Relaxed point defects in MgTa2O6 (P42/mnm)

Each is one defect in a periodic cell, named by the atoms that it adds and removes. Nearby atoms may have rearranged, and its site needn't be the most stable one. Unless it was free, the lattice is the bulk crystal's, which may come from another functional.

Mg in place of one O atom (Mg11O59Ta20, charge +2), loosely relaxed in r2SCAN:
90
Lattice="0 4.7242 9.1908 9.4484 -4.7242 0 4.7242 9.4484 0" pbc="T T T"
Mg 9.613 -2.402 0.002
O 7.941 -1.414 0.003
Mg 4.756 -0.024 0
Mg 9.327 0.251 0.009
O 6.197 1.445 0.001
O 7.957 3.253 0.001
Mg 9.439 4.694 0.023
O 6.207 6.209 0.002
O 10.913 6.162 0.006
O 10.321 -1.019 1.505
Ta 7.065 2.363 1.548
O 13.352 5.78 1.456
Ta 7.139 7.095 1.541
Ta 6.986 -2.382 1.583
O 5.665 -0.976 1.61
O 3.799 0.926 1.571
Ta 2.559 2.352 1.598
Ta 11.745 2.369 1.554
O 10.354 3.741 1.629
O 5.636 3.762 1.613
O 3.784 5.708 1.59
O 8.517 5.685 1.621
O 5.705 8.482 1.612
O 8.485 0.988 1.681
O 1.459 1.42 2.941
O 12.745 3.392 2.932
O 8.024 -1.428 2.983
Ta 9.485 -0.091 3.03
O 10.89 1.344 2.987
O 6.113 1.395 2.981
O 7.989 3.336 3.003
O 3.245 3.432 3.035
Ta 4.741 4.811 3.01
O 6.164 6.139 2.996
O 10.896 6.07 3.001
O 8.05 8.053 2.996
Ta 4.731 9.491 3.016
Ta 4.748 -0.023 3.125
Ta 9.389 4.702 3.102
O 3.849 0.911 4.6
O 8.574 0.901 4.589
Mg 7.089 2.336 4.586
Mg 2.357 2.38 4.611
Mg 11.801 2.368 4.568
O 0.875 3.823 4.632
O 5.606 3.808 4.577
O 10.311 3.776 4.605
O 8.563 5.61 4.629
O 3.859 5.673 4.607
O 13.336 5.699 4.556
Mg 7.086 7.085 4.598
Mg 11.829 7.089 4.614
O 10.339 8.516 4.605
O 5.605 8.566 4.553
Ta 9.427 0.076 6.134
Ta 4.747 4.692 6.067
O 3.25 8.156 6.143
Ta 4.765 9.502 6.098
O 6.175 1.347 6.201
O 10.894 1.417 6.248
O 3.325 3.33 6.202
O 8.022 3.287 6.217
Ta 9.474 4.649 6.184
O 6.117 6.119 6.207
O 10.888 6.068 6.199
O 7.996 8.057 6.188
Ta 9.405 9.409 6.182
O 6.175 10.852 6.192
O 12.739 8.118 6.263
O 8.481 5.709 7.531
Ta 6.992 2.352 7.619
O 0.968 3.75 7.554
O 5.663 3.753 7.586
O 3.794 5.657 7.617
Ta 2.557 7.084 7.589
Ta 7.046 7.083 7.643
Ta 11.797 7.053 7.63
O 5.641 8.484 7.554
O 10.361 8.457 7.583
O 3.793 10.422 7.567
O 8.516 10.409 7.589
O 8.627 1.052 7.735
O 10.32 3.703 7.699
Ta 7.1 11.834 7.65
O 3.286 3.261 9.189
O 10.881 6.201 9.189
O 12.659 7.936 9.189
O 3.301 7.954 9.186
Mg 4.743 9.487 9.168
Mg 4.722 13.827 9.177

Mg in place of one O atom (Mg11O59Ta20, charge +4), loosely relaxed in r2SCAN:
90
Lattice="0 4.7242 9.1908 9.4484 -4.7242 0 4.7242 9.4484 0" pbc="T T T"
Mg 9.581 -2.347 0
O 3.348 -1.374 0.016
O 7.948 -1.365 0.004
Mg 4.762 0.078 0.001
Mg 9.241 0.283 0.002
Mg 9.486 4.707 0.015
O 10.994 6.15 0.001
O 6.29 6.31 0.024
Mg 4.709 9.085 0.004
O 10.371 -1.084 1.546
Ta 11.745 2.293 1.496
Ta 7.087 2.394 1.541
O 5.624 3.754 1.536
O 3.787 5.644 1.548
O 13.47 5.812 1.453
Ta 6.996 -2.34 1.581
O 5.684 -0.957 1.617
O 3.867 1.018 1.648
O 10.393 3.712 1.612
O 8.59 5.735 1.612
Ta 7.241 7.164 1.577
O 5.768 8.557 1.636
O 8.512 0.997 1.697
Ta 2.417 2.27 1.872
O 6.204 6.158 2.947
O 3.309 8.075 2.896
O 8.06 -1.435 2.977
O 10.92 1.303 2.961
O 6.18 1.424 3.002
O 8.01 3.374 2.978
Ta 4.811 4.813 3.008
O 10.961 6.054 2.982
O 8.092 8.101 3.039
Ta 4.67 9.418 3.03
Ta 9.466 -0.053 3.073
Ta 4.808 0.04 3.141
O 3.328 3.384 3.064
Ta 9.453 4.688 3.066
O 1.488 1.387 3.174
Mg 11.849 2.373 4.451
O 3.911 0.947 4.634
O 8.58 0.884 4.596
Mg 7.13 2.359 4.585
O 5.663 3.841 4.554
O 10.345 3.776 4.578
O 8.601 5.621 4.604
O 3.905 5.679 4.551
O 13.333 5.664 4.584
Mg 7.129 7.113 4.598
Mg 11.835 7.062 4.595
O 10.382 8.53 4.625
O 5.611 8.555 4.561
Mg 2.422 2.419 4.736
O 0.88 3.801 4.652
O 10.929 1.369 6.031
Ta 9.447 4.679 6.127
Ta 4.81 4.757 6.059
O 3.325 8.103 6.106
Ta 4.823 9.523 6.107
Ta 9.382 -0.032 6.152
O 6.24 1.34 6.212
O 8.062 3.286 6.213
O 3.372 3.393 6.222
O 10.914 6.038 6.175
O 6.184 6.152 6.172
O 8.01 8.106 6.207
O 12.75 8.06 6.248
Ta 9.454 9.411 6.18
O 6.207 10.864 6.272
Ta 2.417 7.005 7.312
O 8.51 5.725 7.5
O 3.879 5.765 7.542
Ta 6.999 2.376 7.613
O 1.021 3.808 7.563
O 5.696 3.778 7.574
Ta 11.773 6.994 7.619
Ta 7.068 7.118 7.644
O 10.401 8.437 7.587
O 5.619 8.473 7.617
O 3.783 10.355 7.598
O 8.586 10.458 7.601
O 8.741 1.083 7.74
O 10.377 3.647 7.651
Ta 7.213 11.889 7.686
O 10.863 6.146 9.168
O 6.263 6.164 9.188
O 1.986 6.535 9.188
O 12.684 7.872 9.17
O 7.996 7.996 9.186
Mg 4.929 9.666 9.165

Mg in place of one O atom (Mg11O59Ta20, charge -2), loosely relaxed in r2SCAN:
90
Lattice="0 4.7242 9.1908 9.4484 -4.7242 0 4.7242 9.4484 0" pbc="T T T"
O 10.91 6.214 0.009
Ta 7.04 2.353 1.536
Ta 11.953 2.478 1.545
Ta 7.025 7.018 1.529
O 5.751 8.448 1.495
Ta 7.186 -2.361 1.579
O 5.732 -0.926 1.618
O 3.727 0.881 1.558
O 8.488 0.911 1.559
O 5.692 3.769 1.556
O 10.425 3.768 1.558
O 3.769 5.641 1.575
O 8.481 5.596 1.551
O 13.25 5.697 1.565
O 10.348 -1.002 1.65
Ta 2.059 2.056 1.774
O 10.876 1.472 2.95
O 10.83 6.116 2.93
O 8.062 7.949 2.946
O 3.388 8.025 2.929
Ta 5.085 9.679 2.929
Ta 4.655 -0.019 2.978
Ta 9.514 0.126 2.981
O 6.115 1.411 2.961
O 3.317 3.222 2.968
O 8.05 3.258 2.963
Ta 4.637 4.626 2.998
Ta 9.44 4.702 2.984
O 6.119 6.072 2.97
O 8.121 -1.505 3.138
O 3.903 0.895 4.603
O 8.539 0.911 4.567
Mg 7.052 2.347 4.587
Mg 2.63 2.392 4.63
O 5.61 3.813 4.585
O 10.375 3.825 4.562
O 1.021 3.985 4.6
O 13.25 5.528 4.583
O 3.803 5.597 4.569
O 8.561 5.58 4.574
Mg 7.111 7.04 4.559
Mg 11.563 6.998 4.571
Mg 2.422 7.135 4.569
O 10.312 8.518 4.562
O 5.762 8.594 4.565
Mg 14.161 7.152 4.732
Ta 9.456 4.65 6.099
Ta 4.724 4.773 6.098
O 12.877 7.957 6.072
Ta 4.768 9.28 6.072
Ta 9.491 9.402 6.125
O 6.043 10.978 6.079
Ta 9.489 0.215 6.17
O 6.138 1.411 6.21
O 10.852 1.499 6.152
O 3.382 3.302 6.227
O 8.05 3.267 6.182
O 6.139 6.145 6.17
O 10.83 6.119 6.198
O 3.375 7.954 6.172
O 8.099 7.968 6.186
O 0.98 3.815 7.518
O 8.444 10.344 7.521
O 3.801 10.351 7.511
O 8.464 0.945 7.605
O 5.696 3.809 7.57
O 10.434 3.775 7.56
O 3.769 5.65 7.567
O 8.497 5.616 7.564
Ta 7.154 7.049 7.644
Ta 11.868 7.013 7.617
O 5.761 8.5 7.559
O 10.488 8.505 7.554
Ta 7.073 11.812 7.628
Ta 7.028 2.394 7.678
Ta 2.439 7.139 7.8
O 3.287 3.188 9.125
O 1.416 6.148 9.124
O 10.967 6.186 9.113
O 3.319 8.001 9.133
O 12.782 7.98 9.132
Mg 4.716 9.434 9.145
O 6.168 10.888 9.128
O 8.005 3.262 9.167
Mg 0.026 4.712 9.163
Mg 4.712 4.699 9.171
Mg 9.514 4.71 9.162
O 6.189 6.177 9.163
O 8.026 7.937 9.172
Mg 9.476 9.432 9.154

Mg in place of one O atom (Mg11O59Ta20, charge +3, atomic moments summing to 0.4 μB), loosely relaxed in r2SCAN:
90
Lattice="0 4.7242 9.1908 9.4484 -4.7242 0 4.7242 9.4484 0" pbc="T T T"
Mg 9.564 -2.4 0.002
O 3.302 -1.44 0.006
O 7.92 -1.399 0.004
Mg 4.743 0.021 0.002
Mg 9.309 0.247 0.011
O 6.199 1.447 0.003
O 7.954 3.255 0.001
Mg 9.438 4.688 0.021
O 6.217 6.223 0.009
O 10.918 6.152 0.007
O 13.377 5.789 1.434
O 10.319 -1.07 1.494
Ta 11.738 2.345 1.538
Ta 7.067 2.364 1.548
Ta 7.161 7.116 1.543
Ta 6.966 -2.37 1.579
O 5.655 -0.968 1.609
O 3.786 0.965 1.591
O 10.355 3.723 1.627
O 5.619 3.751 1.607
O 3.775 5.672 1.601
O 8.523 5.692 1.622
O 5.717 8.501 1.605
O 8.484 0.979 1.687
Ta 2.568 2.433 1.699
O 12.751 3.382 2.906
O 8.025 -1.44 2.981
O 10.888 1.312 2.97
O 1.456 1.438 2.952
O 6.119 1.401 2.988
O 7.986 3.34 2.999
Ta 4.797 4.841 3.022
O 10.901 6.062 2.996
O 6.184 6.159 3.005
O 8.056 8.061 3.001
Ta 4.722 9.489 3.01
Ta 9.457 -0.09 3.052
Ta 4.746 -0.001 3.126
O 3.297 3.396 3.109
Ta 9.398 4.689 3.089
Mg 11.791 2.345 4.519
O 5.629 8.587 4.539
O 3.847 0.911 4.613
O 8.571 0.888 4.587
Mg 7.087 2.338 4.588
O 0.878 3.824 4.643
O 5.625 3.829 4.587
O 10.307 3.765 4.6
O 8.564 5.599 4.633
O 3.856 5.667 4.588
O 13.331 5.69 4.559
Mg 7.103 7.101 4.606
Mg 11.822 7.082 4.611
O 10.337 8.521 4.605
Mg 2.364 2.379 4.651
Ta 4.741 4.712 6.072
O 3.295 8.115 6.054
Ta 4.814 9.536 6.087
Ta 9.429 0.063 6.151
O 6.182 1.343 6.206
O 10.896 1.426 6.232
O 3.33 3.341 6.215
O 8.024 3.274 6.223
Ta 9.446 4.651 6.163
O 10.884 6.041 6.194
O 6.12 6.128 6.202
O 7.993 8.063 6.199
Ta 9.408 9.406 6.183
O 6.189 10.866 6.205
O 12.746 8.107 6.271
O 8.48 5.7 7.528
Ta 2.569 7.167 7.479
O 3.775 10.382 7.549
Ta 6.971 2.362 7.623
O 0.981 3.765 7.569
O 5.655 3.763 7.59
O 3.783 5.699 7.599
Ta 11.78 7.034 7.619
Ta 7.046 7.082 7.645
O 10.364 8.441 7.581
O 5.614 8.47 7.556
O 8.525 10.418 7.593
O 10.322 3.649 7.707
Ta 7.128 11.849 7.676
O 8.654 1.059 7.755
O 10.875 6.174 9.181
O 3.193 7.915 9.183
O 12.655 7.895 9.181
Mg 4.734 9.481 9.167
Mg 4.68 13.798 9.181

Mg in place of one O atom (Mg11O59Ta20, charge -1, atomic moments summing to 0.7 μB), loosely relaxed in r2SCAN:
90
Lattice="0 4.7242 9.1908 9.4484 -4.7242 0 4.7242 9.4484 0" pbc="T T T"
O 10.916 6.213 0.014
Ta 7.037 2.355 1.531
Ta 11.949 2.468 1.538
O 8.486 5.604 1.549
Ta 7.026 7.019 1.528
O 5.742 8.443 1.498
Ta 7.195 -2.355 1.573
O 10.351 -1.001 1.649
O 5.743 -0.928 1.612
O 3.705 0.876 1.597
O 8.484 0.914 1.562
O 5.693 3.766 1.56
O 10.42 3.763 1.561
O 3.771 5.644 1.575
O 13.253 5.699 1.565
Ta 2.071 2.078 1.754
O 10.88 1.464 2.947
O 10.829 6.12 2.922
O 3.387 8.03 2.919
O 8.065 7.957 2.947
Ta 5.064 9.652 2.936
Ta 4.685 -0.038 2.993
Ta 9.509 0.132 2.989
O 6.118 1.406 2.959
O 3.315 3.234 2.967
O 8.049 3.267 2.962
Ta 4.639 4.635 3.004
Ta 9.437 4.705 2.981
O 6.124 6.069 2.968
O 8.124 -1.507 3.136
O 3.887 0.881 4.59
O 8.542 0.916 4.565
Mg 2.636 2.406 4.634
Mg 7.055 2.352 4.585
O 5.605 3.811 4.584
O 10.375 3.821 4.556
O 1.021 3.984 4.597
O 13.249 5.521 4.576
O 3.807 5.599 4.569
O 8.568 5.58 4.565
Mg 7.114 7.037 4.559
Mg 11.561 6.99 4.571
Mg 2.424 7.135 4.568
O 10.318 8.518 4.566
O 5.762 8.594 4.562
Mg 14.16 7.15 4.736
Ta 9.462 4.639 6.095
Ta 4.728 4.771 6.1
O 12.876 7.957 6.073
Ta 4.77 9.277 6.08
Ta 9.483 9.411 6.13
O 6.042 10.97 6.076
Ta 9.491 0.213 6.169
O 6.13 1.415 6.204
O 10.855 1.496 6.153
O 3.383 3.304 6.235
O 8.05 3.276 6.185
O 6.143 6.14 6.173
O 10.828 6.115 6.199
O 3.374 7.965 6.168
O 8.094 7.978 6.185
O 0.977 3.812 7.52
O 10.485 8.504 7.545
O 8.446 10.347 7.523
O 3.805 10.356 7.509
O 8.459 0.949 7.599
O 5.696 3.805 7.577
O 10.436 3.771 7.557
O 8.5 5.618 7.562
O 3.77 5.655 7.569
Ta 7.163 7.043 7.643
Ta 11.87 7.015 7.61
O 5.759 8.494 7.561
Ta 7.066 11.813 7.628
Ta 7.022 2.39 7.677
Ta 2.441 7.133 7.798
O 3.282 3.192 9.129
O 1.413 6.152 9.122
O 10.971 6.186 9.113
O 3.314 7.997 9.141
O 12.774 7.983 9.13
Mg 4.715 9.431 9.15
O 6.168 10.886 9.133
O 8.006 3.263 9.169
Mg 0.021 4.71 9.16
Mg 4.703 4.705 9.176
Mg 9.517 4.714 9.161
O 6.184 6.179 9.163
O 8.026 7.934 9.171
Mg 9.477 9.429 9.153

Mg in place of one Ta atom (Mg11O60Ta19, charge -3), loosely relaxed in r2SCAN:
90
Lattice="0 4.7242 9.1908 9.4484 -4.7242 0 4.7242 9.4484 0" pbc="T T T"
Mg 4.736 -0.018 -0.001
O 6.197 1.453 0.008
O 7.991 3.251 0.006
O 12.706 3.27 0.007
Mg 4.728 9.451 0.042
Ta 7.094 2.354 1.548
O 13.205 5.697 1.513
Ta 6.997 7.176 1.543
O 5.694 8.476 1.512
Ta 7.186 -2.446 1.557
O 5.682 -0.946 1.61
O 10.397 -0.944 1.59
O 3.79 0.946 1.594
O 8.495 0.952 1.615
Ta 2.29 2.277 1.605
Ta 11.877 2.45 1.612
O 5.682 3.764 1.599
O 10.385 3.779 1.6
O 3.777 5.669 1.585
O 8.498 5.668 1.604
O 8.047 -1.399 2.989
Ta 4.745 -0.035 3.02
O 1.444 1.435 3.006
O 6.14 1.413 2.995
O 10.852 1.398 2.983
O 3.324 3.321 2.978
O 8.035 3.311 2.994
Ta 4.707 4.722 3.024
Ta 9.422 4.766 3.02
O 6.132 6.119 2.98
O 10.857 6.139 2.995
O 3.278 8.009 3.014
O 8.045 8.033 2.994
Mg 4.725 9.444 3.042
Ta 9.479 -0.003 3.055
O 3.854 0.885 4.599
O 8.558 0.896 4.595
Mg 2.371 2.326 4.593
Mg 7.09 2.363 4.598
Mg 11.797 2.386 4.604
O 0.908 3.826 4.602
O 5.618 3.827 4.588
O 10.32 3.835 4.6
O 3.818 5.618 4.589
O 8.532 5.636 4.59
Mg 7.067 7.096 4.589
Mg 11.839 7.086 4.611
O 10.368 8.536 4.588
O 13.24 5.673 4.671
O 5.663 8.506 4.67
Ta 4.727 9.452 5.958
Ta 4.71 4.722 6.124
Ta 9.435 4.738 6.136
Ta 9.482 9.426 6.138
Ta 9.45 0 6.156
O 6.146 1.411 6.195
O 10.856 1.408 6.209
O 3.32 3.306 6.193
O 8.027 3.321 6.195
O 6.133 6.113 6.208
O 10.839 6.142 6.201
O 3.308 8.036 6.214
O 8.059 8.028 6.209
O 12.766 8.066 6.229
O 6.15 10.857 6.216
O 8.501 0.97 7.591
O 0.967 3.771 7.588
O 5.669 3.769 7.57
O 10.388 3.771 7.58
O 3.769 5.664 7.581
O 8.482 5.675 7.575
Ta 7.039 7.134 7.641
O 5.683 8.483 7.612
O 10.414 8.5 7.58
O 3.772 10.402 7.609
O 8.513 10.393 7.572
Ta 7.085 2.37 7.662
Ta 11.836 7.006 7.684
Ta 2.394 7.128 7.669
Ta 7.087 11.782 7.651
Mg 4.712 9.433 9.149
O 3.285 3.239 9.175
O 7.971 3.29 9.174
Mg 9.45 4.751 9.185
O 1.464 6.186 9.189
O 10.901 6.196 9.182
O 3.264 7.979 9.173
Mg 9.451 9.449 9.185
O 6.206 10.885 9.173
O 10.896 10.932 9.174

Ta in place of one O atom (Mg10O59Ta21, charge +1), loosely relaxed in r2SCAN:
90
Lattice="0 4.7242 9.1908 9.4484 -4.7242 0 4.7242 9.4484 0" pbc="T T T"
Ta 9.594 -2.376 0.005
O 3.263 -1.481 0
Mg 4.758 -0.045 -0.001
O 6.203 1.448 0.002
O 10.898 1.492 0
O 7.976 3.25 0.002
Mg 4.73 4.743 0
O 6.192 6.196 0.002
Mg 4.863 9.035 0.003
Ta 7.073 -2.346 1.544
O 10.243 -1.028 1.465
Ta 2.482 2.302 1.538
O 13.41 5.733 1.453
O 5.634 -1.004 1.633
O 3.777 0.888 1.581
Ta 7.038 2.401 1.555
Ta 11.814 2.363 1.553
O 10.371 3.73 1.613
O 5.635 3.772 1.607
O 3.796 5.717 1.585
O 8.543 5.675 1.589
Ta 7.127 7.056 1.554
O 8.492 1.034 1.702
O 5.717 8.444 1.677
O 12.736 3.4 2.948
O 8.052 -1.427 2.988
O 10.909 1.334 2.969
O 1.454 1.411 3.015
O 6.11 1.397 2.977
O 3.226 3.436 3.003
O 7.993 3.361 3
Ta 9.454 4.709 3.044
O 6.167 6.094 2.989
O 10.898 6.083 2.981
O 8.042 8.017 3.019
Ta 4.736 -0.043 3.081
Ta 9.461 -0.018 3.057
Ta 4.693 4.756 3.054
Ta 4.764 9.485 3.077
O 3.856 0.903 4.599
O 8.556 0.889 4.565
Mg 7.073 2.349 4.589
Mg 2.365 2.364 4.599
O 0.888 3.821 4.619
O 5.59 3.804 4.585
O 10.335 3.799 4.588
O 8.571 5.616 4.625
O 3.854 5.677 4.604
O 13.311 5.676 4.582
Mg 2.378 7.111 4.596
Mg 7.072 7.077 4.602
Mg 11.819 7.079 4.591
O 5.591 8.539 4.584
O 10.343 8.507 4.601
Ta 9.474 0.032 6.127
Ta 4.726 4.695 6.113
Ta 9.455 4.7 6.117
Ta 9.449 9.443 6.14
Ta 4.695 9.463 6.145
O 6.173 1.361 6.209
O 10.88 1.416 6.162
O 3.313 3.303 6.183
O 8.048 3.289 6.195
O 6.111 6.127 6.213
O 10.909 6.05 6.219
O 7.997 8.085 6.198
O 12.734 8.118 6.236
O 3.229 8.159 6.194
O 6.168 10.817 6.205
O 0.982 3.719 7.512
O 8.488 5.751 7.49
Ta 7.067 2.382 7.645
O 5.633 3.728 7.555
O 3.767 5.617 7.611
Ta 7.048 7.117 7.637
Ta 11.805 7.085 7.635
O 5.638 8.495 7.583
O 10.377 8.455 7.579
O 3.8 10.442 7.598
O 8.543 10.399 7.608
Ta 7.123 11.77 7.635
O 8.683 1.012 7.735
O 10.239 3.694 7.733
Ta 2.451 7.019 7.657
O 7.797 3.565 9.187
Mg 9.266 5.115 9.189
O 3.337 7.915 9.188
O 12.694 7.959 9.189
Mg 9.472 9.417 9.189
O 11.002 10.869 9.189

Ta in place of one O atom (Mg10O59Ta21, charge +3, atomic moments summing to 1.4 μB), loosely relaxed in r2SCAN:
90
Lattice="0 4.7242 9.1908 9.4484 -4.7242 0 4.7242 9.4484 0" pbc="T T T"
Ta 9.672 -2.427 0.011
Mg 4.749 -0.036 0
Mg 9.268 0.356 0.001
O 10.889 1.475 0.002
O 7.953 3.241 0.002
O 12.645 3.23 0
Mg 9.445 4.679 0.018
O 10.952 6.143 0.007
O 13.401 5.827 1.419
O 10.263 -1.058 1.45
Ta 7.024 2.368 1.538
Ta 7.152 7.076 1.541
Ta 6.938 -2.378 1.608
O 5.641 -0.988 1.611
O 3.807 0.903 1.571
Ta 2.606 2.358 1.571
Ta 11.785 2.366 1.565
O 10.346 3.723 1.631
O 5.633 3.763 1.611
O 3.801 5.724 1.582
O 8.539 5.679 1.613
O 5.719 8.465 1.644
O 8.479 1.008 1.696
O 12.745 3.423 2.916
O 8.031 -1.435 2.968
O 10.9 1.315 2.97
O 1.479 1.423 2.962
O 6.107 1.385 2.98
O 7.971 3.336 3.008
O 3.233 3.463 3.035
Ta 4.729 4.802 3.019
O 6.174 6.119 2.988
O 10.895 6.066 3.015
O 8.053 8.036 3.009
Ta 4.728 -0.022 3.135
Ta 9.442 -0.04 3.053
Ta 9.389 4.651 3.072
Ta 4.801 9.49 3.062
O 3.851 0.908 4.606
O 8.566 0.888 4.568
Mg 7.075 2.331 4.582
Mg 2.362 2.381 4.599
Mg 11.811 2.393 4.576
O 0.875 3.822 4.637
O 5.597 3.81 4.578
O 10.306 3.772 4.596
O 8.558 5.597 4.639
O 3.859 5.693 4.601
O 13.341 5.703 4.56
Mg 7.076 7.07 4.594
Mg 11.839 7.089 4.623
O 10.341 8.508 4.61
O 5.607 8.561 4.56
Ta 9.484 0.043 6.129
Ta 4.724 4.707 6.055
Ta 9.441 4.681 6.138
Ta 4.728 9.522 6.125
O 6.178 1.337 6.201
O 10.905 1.42 6.21
O 3.326 3.323 6.192
O 8.026 3.273 6.225
O 10.9 6.034 6.22
O 6.108 6.118 6.209
O 7.987 8.057 6.18
O 3.237 8.191 6.152
Ta 9.402 9.384 6.173
O 6.183 10.843 6.194
O 12.734 8.146 6.278
O 0.982 3.738 7.53
O 8.474 5.727 7.503
Ta 6.947 2.369 7.604
O 5.639 3.746 7.58
O 3.794 5.628 7.621
Ta 2.578 7.067 7.597
Ta 7.028 7.098 7.639
Ta 11.786 7.061 7.641
O 10.35 8.441 7.584
O 5.645 8.496 7.552
O 8.537 10.401 7.598
O 3.81 10.451 7.583
Ta 7.13 11.8 7.64
O 10.259 3.658 7.749
O 8.683 1.097 7.775
O 3.284 3.252 9.187
O 7.884 3.387 9.19
O 6.192 6.158 9.19
O 3.382 7.954 9.178
Mg 4.761 9.496 9.173
O 6.207 10.938 9.19
Mg 4.787 13.707 9.187

Ta in place of one O atom (Mg10O59Ta21, charge +5), loosely relaxed in r2SCAN:
90
Lattice="0 4.7242 9.1908 9.4484 -4.7242 0 4.7242 9.4484 0" pbc="T T T"
Ta 9.467 -2.442 0.005
O 7.938 -1.258 0
O 10.913 1.467 0.003
O 12.626 3.235 0
Mg 9.462 4.668 0.019
O 6.219 6.233 0.002
O 10.995 6.18 0.008
O 8.739 -3.614 1.366
O 10.248 -1.116 1.429
Ta 7.014 2.374 1.526
Ta 7.197 7.075 1.548
O 5.612 -0.971 1.593
O 3.783 0.943 1.577
Ta 11.792 2.348 1.562
Ta 2.579 2.401 1.618
O 10.354 3.716 1.638
O 5.624 3.762 1.596
O 3.815 5.731 1.591
O 8.57 5.681 1.614
Ta 6.844 -2.359 1.666
O 8.479 1.002 1.689
O 5.751 8.467 1.652
O 8.02 -1.451 2.948
O 1.476 1.425 2.941
O 12.756 3.431 2.908
Ta 9.41 -0.018 3.043
O 10.896 1.293 2.958
O 6.108 1.382 2.97
O 7.957 3.328 3.006
O 3.244 3.457 3.033
Ta 4.778 4.821 3.015
O 6.202 6.118 2.992
O 8.064 8.045 3.013
Ta 4.703 0.02 3.145
Ta 9.384 4.608 3.073
O 10.892 6.056 3.053
Ta 4.828 9.434 3.101
O 3.842 0.915 4.619
O 8.576 0.873 4.566
Mg 7.076 2.323 4.567
Mg 2.375 2.375 4.612
Mg 11.799 2.389 4.562
O 0.889 3.802 4.621
O 5.588 3.822 4.581
O 10.293 3.75 4.601
O 8.555 5.582 4.643
O 3.849 5.706 4.578
O 13.366 5.703 4.563
Mg 7.093 7.056 4.6
Mg 11.853 7.088 4.637
O 5.623 8.544 4.575
O 10.335 8.513 4.602
Ta 4.688 4.743 6.034
Ta 9.546 -0.006 6.097
Ta 9.424 4.693 6.128
O 3.24 8.186 6.138
Ta 4.759 9.566 6.145
O 6.175 1.329 6.171
O 10.901 1.424 6.235
O 3.328 3.335 6.193
O 10.903 6.016 6.231
O 6.104 6.109 6.208
O 7.976 8.051 6.18
Ta 9.392 9.335 6.163
O 6.209 10.84 6.197
O 8.017 3.255 6.252
O 12.751 8.15 6.288
Ta 6.845 2.391 7.543
O 1.011 3.731 7.523
O 8.474 5.722 7.498
O 5.604 3.768 7.594
O 3.77 5.676 7.612
Ta 2.579 7.138 7.567
Ta 7.009 7.083 7.641
Ta 11.786 7.069 7.635
O 10.354 8.439 7.585
O 5.631 8.487 7.556
O 8.573 10.405 7.601
O 3.818 10.453 7.587
Ta 7.185 11.787 7.653
O 8.75 1.099 7.837
O 10.245 3.602 7.772
O 3.299 3.266 9.19
Mg 4.712 4.737 9.188
Mg 9.301 5.125 9.182
O 6.178 6.16 9.187
O 3.301 7.973 9.183
O 7.955 7.952 9.189
Mg 4.759 9.503 9.178
Mg 4.824 13.557 9.189

Ta in place of one O atom (Mg10O59Ta21, charge +7), loosely relaxed in r2SCAN:
90
Lattice="0 4.7242 9.1908 9.4484 -4.7242 0 4.7242 9.4484 0" pbc="T T T"
O 3.345 -1.393 0.021
O 7.915 -1.223 0.007
Mg 4.773 0.018 0.009
Mg 9.462 4.682 0.016
O 11.039 6.16 0.006
O 6.269 6.319 0.029
Mg 4.739 9.091 0.012
O 8.828 -3.495 1.353
O 10.376 -1.152 1.53
Ta 11.795 2.316 1.499
O 5.552 3.773 1.502
O 5.662 -0.987 1.632
O 3.886 0.97 1.64
Ta 6.906 2.414 1.569
O 10.365 3.688 1.599
O 3.792 5.681 1.557
O 8.591 5.726 1.601
Ta 7.25 7.14 1.575
O 5.771 8.579 1.637
Ta 6.916 -2.391 1.658
O 8.415 0.995 1.769
Ta 2.505 2.215 1.911
O 10.906 1.283 2.917
O 12.749 3.401 2.889
O 6.195 6.154 2.947
O 8.053 -1.454 2.966
O 6.136 1.408 3.03
O 7.937 3.376 2.953
Ta 9.415 4.604 3.041
Ta 4.779 4.862 3.035
O 10.945 6.015 3.026
Ta 9.384 0.018 3.064
O 3.333 3.382 3.074
O 8.067 8.09 3.052
Ta 4.758 9.366 3.088
Ta 4.793 -0.023 3.18
O 1.515 1.375 3.189
Mg 11.809 2.391 4.43
O 5.65 3.834 4.541
O 3.897 0.921 4.642
O 8.594 0.891 4.599
Mg 7.133 2.349 4.578
O 10.292 3.75 4.565
O 8.572 5.614 4.586
O 3.875 5.677 4.557
O 13.352 5.693 4.581
Mg 7.112 7.089 4.59
Mg 11.834 7.055 4.62
O 5.593 8.538 4.569
Mg 2.427 2.393 4.747
O 0.876 3.771 4.656
O 10.352 8.483 4.655
Ta 4.791 4.694 6.041
O 1.5 6.09 6.019
Ta 9.487 -0.099 6.103
Ta 9.385 4.732 6.082
O 6.121 6.15 6.143
O 3.32 8.117 6.087
Ta 4.767 9.6 6.127
O 6.222 1.298 6.181
O 8.054 3.259 6.236
O 3.349 3.38 6.221
O 10.906 6.01 6.217
O 7.928 8.116 6.218
Ta 9.379 9.366 6.187
O 12.747 8.108 6.258
O 6.207 10.858 6.28
Ta 2.505 6.959 7.269
O 8.41 5.729 7.399
Ta 6.919 2.334 7.544
O 1.027 3.83 7.576
O 5.673 3.756 7.569
O 3.892 5.725 7.561
Ta 6.907 7.127 7.603
Ta 11.775 7.05 7.615
O 10.356 8.416 7.598
O 5.553 8.496 7.649
O 3.782 10.397 7.598
O 8.586 10.45 7.626
O 10.38 3.58 7.674
Ta 7.218 11.864 7.706
O 8.822 1.23 7.858
Ta 9.552 2.618 9.189
Mg 9.052 5.877 9.176
O 10.925 6.14 9.169
O 6.197 6.159 9.185
O 1.976 6.521 9.187
O 8.06 7.789 9.189
O 12.677 7.927 9.164
Mg 4.881 9.706 9.172
